Relaxed structures: Fm-3m VN(100) on P31c Ge3N4(10-10)

12 cells of VN(100) on 2 of Ge3N4(10-10), with [010] along [1-210]; the film is strained by +0.1% and −3.5% in the plane and +1.2% along its normal. The learned potential PET-MAD placed the film on the substrate, for up to three pairs of terminations. DFT then relaxed up to 6 Å on each side of the interface, with the rest of the substrate held and the rest of the film rigid, and the same atoms of each slab alone.

The interface (72 Ge, 168 N and 72 V atoms), relaxed in r2SCAN+rVV10:
312
Lattice="0 8.2073 0 -11.8711 0 0 0 0 46.08" pbc="T T F"
Ge -6.013 0.799 6.609
Ge -0.078 0.799 6.609
N -10.157 1.063 6.755
N -4.222 1.063 6.755
N -9.619 4.078 6.964
N -3.684 4.078 6.964
N -7.36 1.734 7.239
N -1.425 1.734 7.239
N -11.764 7.285 7.191
N -5.828 7.285 7.191
Ge -9.124 2.467 7.303
Ge -3.189 2.467 7.303
N -8.726 6.63 7.581
N -2.79 6.63 7.581
Ge -10.057 7.738 7.85
Ge -4.122 7.738 7.85
Ge -9.059 4.948 8.427
Ge -3.124 4.948 8.427
Ge -7.123 6.827 8.413
Ge -1.187 6.827 8.413
N -7.273 5.161 9.139
N -1.338 5.161 9.139
Ge -7.186 1.698 9.152
Ge -1.251 1.698 9.152
N -8.803 2.528 9.253
N -2.868 2.528 9.253
N -10.173 0.004 9.625
N -4.238 0.004 9.625
N -11.663 2.604 9.66
N -5.728 2.604 9.66
N -7.145 8.18 9.66
N -1.21 8.18 9.66
N -10.307 5.278 9.803
N -4.372 5.278 9.803
Ge -5.962 4.372 10.139
Ge -0.026 4.372 10.139
Ge -10.144 1.727 10.206
Ge -4.208 1.727 10.206
Ge -10.12 6.816 10.788
Ge -4.184 6.816 10.788
Ge -7.14 7.851 11.432
Ge -1.205 7.851 11.432
N -11.611 6.886 11.849
N -5.676 6.886 11.849
N -8.644 6.915 11.866
N -2.708 6.915 11.866
N -10.255 1.777 12.035
N -4.32 1.777 12.035
N -6.308 4.104 11.963
N -0.373 4.104 11.963
N -7.288 1.226 12.354
N -1.352 1.226 12.354
Ge -5.936 2.436 12.643
Ge -0.001 2.436 12.643
Ge -5.936 5.526 13.068
Ge -0.001 5.526 13.068
Ge -8.904 1.423 13.228
Ge -2.968 1.423 13.228
Ge -8.904 6.54 13.653
Ge -2.968 6.54 13.653
N -10.255 5.329 13.943
N -4.32 5.329 13.943
N -9.276 0 14.333
N -3.34 0 14.333
N -7.288 5.88 14.261
N -1.352 5.88 14.261
N -11.611 2.811 14.43
N -8.644 2.782 14.447
N -5.676 2.811 14.43
N -2.708 2.782 14.447
Ge -10.109 3.767 14.901
Ge -4.173 3.767 14.901
Ge -7.141 2.712 15.51
Ge -1.206 2.712 15.51
Ge -8.904 0.245 16.117
Ge -2.968 0.245 16.117
Ge -7.141 5.831 16.093
Ge -1.206 5.831 16.093
N -7.288 1.101 16.384
N -1.352 1.101 16.384
N -10.104 4.104 16.702
N -7.136 4.104 16.702
N -4.168 4.104 16.702
N -1.201 4.104 16.702
N -11.611 6.717 16.719
N -8.644 6.717 16.685
N -5.676 6.717 16.719
N -2.708 6.717 16.685
N -10.255 1.101 17.02
N -4.32 1.101 17.02
Ge -5.936 0.245 17.287
Ge -0.001 0.245 17.287
Ge -10.109 5.831 17.311
Ge -4.173 5.831 17.311
Ge -10.109 2.712 17.894
Ge -4.173 2.712 17.894
Ge -7.141 3.767 18.503
Ge -1.206 3.767 18.503
N -11.611 2.782 18.957
N -8.644 2.811 18.974
N -5.676 2.782 18.957
N -2.708 2.811 18.974
N -6.308 0 19.071
N -0.373 0 19.071
N -10.255 5.88 19.143
N -4.32 5.88 19.143
N -7.288 5.329 19.461
N -1.352 5.329 19.461
Ge -5.936 6.54 19.751
Ge -0.001 6.54 19.751
Ge -5.936 1.423 20.175
Ge -0.001 1.423 20.175
Ge -8.904 5.526 20.336
Ge -2.968 5.526 20.336
Ge -8.904 2.436 20.761
Ge -2.968 2.436 20.761
N -10.255 1.226 21.05
N -4.32 1.226 21.05
N -7.288 1.777 21.368
N -1.352 1.777 21.368
N -9.276 4.104 21.44
N -3.34 4.104 21.44
N -11.611 6.915 21.538
N -5.676 6.915 21.538
N -8.644 6.886 21.555
N -2.708 6.886 21.555
Ge -10.108 7.846 21.984
Ge -4.179 7.857 21.994
Ge -1.216 6.858 22.59
Ge -7.138 6.875 22.666
Ge -7.101 1.741 23.188
Ge -1.19 1.804 23.202
Ge -8.888 4.403 23.2
Ge -3.011 4.402 23.264
N -7.301 5.272 23.518
N -5.645 2.727 23.606
N -1.416 5.321 23.613
N -1.147 0.05 23.725
N -8.604 2.652 23.714
N -2.707 2.652 23.741
N -10.062 8.18 23.772
N -4.228 8.188 23.772
N -7.142 0.038 23.955
N -11.689 2.676 24.101
Ge -10.053 1.72 24.223
Ge -4.221 1.756 24.212
N -10.143 5.26 24.196
N -4.362 5.195 24.351
Ge -6.041 4.338 24.466
Ge -0.004 4.852 24.721
Ge -9.994 6.878 25.093
Ge -4.208 6.89 25.128
Ge -1.103 7.752 25.485
N -11.656 6.543 25.879
Ge -7.173 7.991 25.863
N -10.027 1.795 26.046
N -4.267 1.846 25.997
Ge -11.774 2.389 26.098
N -6.806 3.869 26.071
N -2.756 7.324 26.138
N -1.139 1.146 26.392
N -0.168 4.136 26.43
N -8.759 7.133 26.425
N -5.573 7.147 26.444
Ge -8.499 2.779 26.712
Ge -2.979 0.904 26.901
N -7.194 1.343 26.892
Ge -5.686 2.603 26.902
V -11.463 5.273 27.866
V -9.269 7.027 28.28
V -5.326 7.082 28.311
N -11.192 7.166 28.743
N -9.37 5.201 28.759
N -9.295 0.982 28.929
N -11.273 3.096 28.947
N -5.278 5.205 28.875
N -1.237 5.175 28.888
N -7.263 7.176 28.914
V -7.355 0.904 29.046
N -3.298 3.089 28.991
V -11.248 0.913 29.128
N -5.303 0.944 29.058
N -1.334 1.016 29.143
N -7.272 3.112 29.113
V -9.303 3.288 29.071
V -7.275 5.205 29.097
N -3.395 7.149 29.06
V -5.225 3.206 29.199
V -1.373 3.24 29.208
V -3.306 5.179 29.195
V -1.283 7.132 29.163
V -3.298 0.867 29.251
V -9.334 5.053 30.825
V -11.227 7.231 30.824
V -9.226 0.897 30.895
V -11.208 3.203 30.941
V -5.278 0.89 30.971
V -7.271 3.163 31.026
V -5.349 5.056 30.963
V -1.272 5.059 30.973
V -7.337 7.297 30.975
V -1.437 0.91 31.102
N -11.247 1.043 31.084
N -7.27 1.079 31.1
N -9.263 3.036 31.099
N -1.354 3.046 31.122
V -3.403 3.145 31.051
N -11.23 5.183 31.123
N -7.336 5.193 31.053
N -3.329 5.18 31.102
N -9.27 7.148 31.063
N -5.342 7.14 31.111
N -1.34 7.11 31.103
V -3.37 7.281 31.086
N -5.337 3.017 31.192
N -3.365 1.092 31.251
N -9.264 0.984 33.107
N -11.257 3.152 33.116
N -9.274 5.093 33.114
N -5.322 5.097 33.13
N -1.352 5.095 33.128
N -11.241 7.256 33.108
N -7.311 7.263 33.124
N -5.342 0.976 33.166
N -1.35 0.995 33.187
N -7.3 3.169 33.181
N -3.325 3.179 33.155
V -11.242 5.256 33.244
V -9.28 7.109 33.23
V -5.344 7.12 33.207
V -1.327 7.111 33.24
N -3.34 7.266 33.179
V -11.206 1.147 33.272
V -7.323 1.177 33.269
V -3.36 1.192 33.295
V -9.3 3 33.25
V -5.308 2.968 33.257
V -1.338 3.016 33.273
V -7.309 5.259 33.269
V -3.327 5.256 33.26
N -11.254 1.018 35.225
V -9.275 1.018 35.225
N -7.297 1.018 35.225
V -5.318 1.018 35.225
N -3.34 1.018 35.225
V -1.361 1.018 35.225
V -11.254 3.07 35.225
N -9.275 3.07 35.225
V -7.297 3.07 35.225
N -5.318 3.07 35.225
V -3.34 3.07 35.225
N -1.361 3.07 35.225
N -11.254 5.122 35.225
V -9.275 5.122 35.225
N -7.297 5.122 35.225
V -5.318 5.122 35.225
N -3.34 5.122 35.225
V -1.361 5.122 35.225
V -11.254 7.173 35.225
N -9.275 7.173 35.225
V -7.297 7.173 35.225
N -5.318 7.173 35.225
V -3.34 7.173 35.225
N -1.361 7.173 35.225
N -9.273 1.015 37.269
N -5.316 1.015 37.269
N -1.359 1.015 37.269
N -11.252 3.067 37.269
N -7.295 3.067 37.269
N -3.338 3.067 37.269
N -9.273 5.119 37.269
N -5.316 5.119 37.269
N -1.359 5.119 37.269
N -11.252 7.171 37.269
N -7.295 7.171 37.269
N -3.338 7.171 37.269
V -11.253 1.014 37.408
V -7.296 1.014 37.408
V -3.339 1.014 37.408
V -9.275 3.066 37.408
V -5.318 3.066 37.408
V -1.361 3.066 37.408
V -11.253 5.118 37.408
V -7.296 5.118 37.408
V -3.339 5.118 37.408
V -9.275 7.17 37.408
V -5.318 7.17 37.408
V -1.361 7.17 37.408
V -9.277 1.017 39.211
V -5.319 1.017 39.211
V -1.363 1.017 39.211
V -11.255 3.068 39.211
V -7.298 3.068 39.211
V -3.341 3.068 39.211
V -9.277 5.12 39.211
V -5.319 5.12 39.211
V -1.363 5.12 39.211
V -11.255 7.172 39.211
V -7.298 7.172 39.211
V -3.341 7.172 39.211
N -11.252 1.02 39.478
N -7.295 1.02 39.478
N -3.338 1.02 39.478
N -9.273 3.071 39.478
N -5.316 3.071 39.478
N -1.359 3.071 39.478
N -11.252 5.123 39.478
N -7.295 5.123 39.478
N -3.338 5.123 39.478
N -9.273 7.175 39.478
N -5.316 7.175 39.478
N -1.359 7.175 39.478

The strained slab of Fm-3m VN(100) alone (72 N and 72 V atoms), relaxed in r2SCAN+rVV10:
144
Lattice="0 8.2073 0 -11.8711 0 0 0 0 24" pbc="T T F"
N -9.272 0.926 6.676
N -5.316 0.927 6.674
N -1.358 0.926 6.676
N -11.25 2.953 6.675
N -7.294 2.954 6.678
N -3.336 2.953 6.677
N -9.273 5.031 6.673
N -5.315 5.03 6.676
N -1.358 5.031 6.673
N -11.251 7.058 6.677
N -7.293 7.056 6.673
N -3.337 7.057 6.675
V -11.25 0.885 6.965
V -7.294 0.883 6.964
V -3.338 0.886 6.964
V -9.274 2.999 6.966
V -5.316 2.997 6.967
V -1.357 2.997 6.966
V -11.253 4.99 6.964
V -7.295 4.992 6.965
V -3.334 4.99 6.964
V -9.271 7.098 6.966
V -5.316 7.1 6.966
V -1.36 7.1 6.966
V -9.273 0.793 8.776
V -5.314 0.793 8.775
V -1.358 0.793 8.776
V -11.25 3.076 8.776
V -7.292 3.076 8.777
V -3.337 3.076 8.777
V -9.271 4.896 8.776
V -5.316 4.896 8.776
V -1.359 4.896 8.776
V -11.25 7.181 8.777
V -7.293 7.18 8.776
V -3.335 7.18 8.777
N -11.251 0.986 8.907
N -7.294 0.985 8.906
N -3.336 0.986 8.906
N -9.271 2.884 8.906
N -5.314 2.883 8.906
N -1.358 2.884 8.905
N -11.25 5.089 8.905
N -7.293 5.09 8.907
N -3.337 5.089 8.906
N -9.272 6.987 8.906
N -5.314 6.988 8.905
N -1.357 6.987 8.906
N -9.272 0.849 10.922
N -5.315 0.849 10.921
N -1.358 0.849 10.922
N -11.25 3.034 10.918
N -7.293 3.033 10.919
N -3.336 3.033 10.919
N -9.272 4.952 10.921
N -5.315 4.952 10.922
N -1.358 4.952 10.921
N -11.25 7.137 10.919
N -7.293 7.137 10.918
N -3.336 7.137 10.918
V -11.251 1.042 11.08
V -7.294 1.042 11.08
V -3.337 1.042 11.08
V -9.271 2.848 11.073
V -5.314 2.847 11.074
V -1.357 2.848 11.074
V -11.251 5.146 11.079
V -7.294 5.146 11.08
V -3.337 5.146 11.08
V -9.271 6.951 11.073
V -5.314 6.951 11.073
V -1.357 6.951 11.074
N -11.25 0.893 13.024
V -9.272 0.893 13.024
N -7.293 0.893 13.024
V -5.315 0.893 13.024
N -3.336 0.893 13.024
V -1.358 0.893 13.024
V -11.25 2.945 13.024
N -9.272 2.945 13.024
V -7.293 2.945 13.024
N -5.315 2.945 13.024
V -3.336 2.945 13.024
N -1.358 2.945 13.024
N -11.25 4.997 13.024
V -9.272 4.997 13.024
N -7.293 4.997 13.024
V -5.315 4.997 13.024
N -3.336 4.997 13.024
V -1.358 4.997 13.024
V -11.25 7.049 13.024
N -9.272 7.049 13.024
V -7.293 7.049 13.024
N -5.315 7.049 13.024
V -3.336 7.049 13.024
N -1.358 7.049 13.024
N -9.27 0.891 15.068
N -5.313 0.891 15.068
N -1.356 0.891 15.068
N -11.248 2.943 15.068
N -7.292 2.943 15.068
N -3.334 2.943 15.068
N -9.27 4.994 15.068
N -5.313 4.994 15.068
N -1.356 4.994 15.068
N -11.248 7.046 15.068
N -7.292 7.046 15.068
N -3.334 7.046 15.068
V -11.25 0.89 15.207
V -7.293 0.89 15.207
V -3.336 0.89 15.207
V -9.271 2.942 15.207
V -5.314 2.942 15.207
V -1.357 2.942 15.207
V -11.25 4.994 15.207
V -7.293 4.994 15.207
V -3.336 4.994 15.207
V -9.271 7.046 15.207
V -5.314 7.046 15.207
V -1.357 7.046 15.207
V -9.273 0.892 17.01
V -5.316 0.892 17.01
V -1.359 0.892 17.01
V -11.252 2.944 17.01
V -7.295 2.944 17.01
V -3.338 2.944 17.01
V -9.273 4.996 17.01
V -5.316 4.996 17.01
V -1.359 4.996 17.01
V -11.252 7.048 17.01
V -7.295 7.048 17.01
V -3.338 7.048 17.01
N -11.248 0.895 17.277
N -7.291 0.895 17.277
N -3.334 0.895 17.277
N -9.27 2.947 17.277
N -5.313 2.947 17.277
N -1.356 2.947 17.277
N -11.248 4.999 17.277
N -7.291 4.999 17.277
N -3.334 4.999 17.277
N -9.27 7.051 17.277
N -5.313 7.051 17.277
N -1.356 7.051 17.277
